Relaxed surfaces of Na2W2O7 (P21/c)

Miller indices refer to the conventional cell with roughly a = 3.8 Å, b = 12.9 Å, c = 5.8 Å, beta = 90.3°. A slab's termination, or an adsorbate's site, needn't be the most stable one. Unless it was free, the lattice is the bulk crystal's, which may come from another functional.

A (010) slab (4 Na, 14 O and 4 W atoms), relaxed in r2SCAN:
22
Lattice="3.8111 0 0 0.1029 5.9434 0 0 0 26.6442" pbc="T T F"
O 0.073 0.848 7.546
Na 1.991 5.009 8.293
O 3.851 3.488 8.746
W 0.124 1.693 9.066
O 1.973 1.607 9.324
O 0.115 5.938 10.146
O 1.962 4.283 10.801
O 0.095 2.445 11.126
W 3.801 4.291 11.052
Na 2.007 1.338 11.985
O 3.833 4.761 12.73
O 3.781 1.789 13.915
Na 2.059 4.31 14.66
O 0.147 5.416 15.518
W 3.749 1.32 15.592
O 1.911 1.312 15.843
O 0.064 2.967 16.498
O 2.024 4.579 17.32
W 0.175 4.664 17.578
O 3.8 0.516 17.898
Na 1.94 2.037 18.351
O 0.125 3.82 19.099
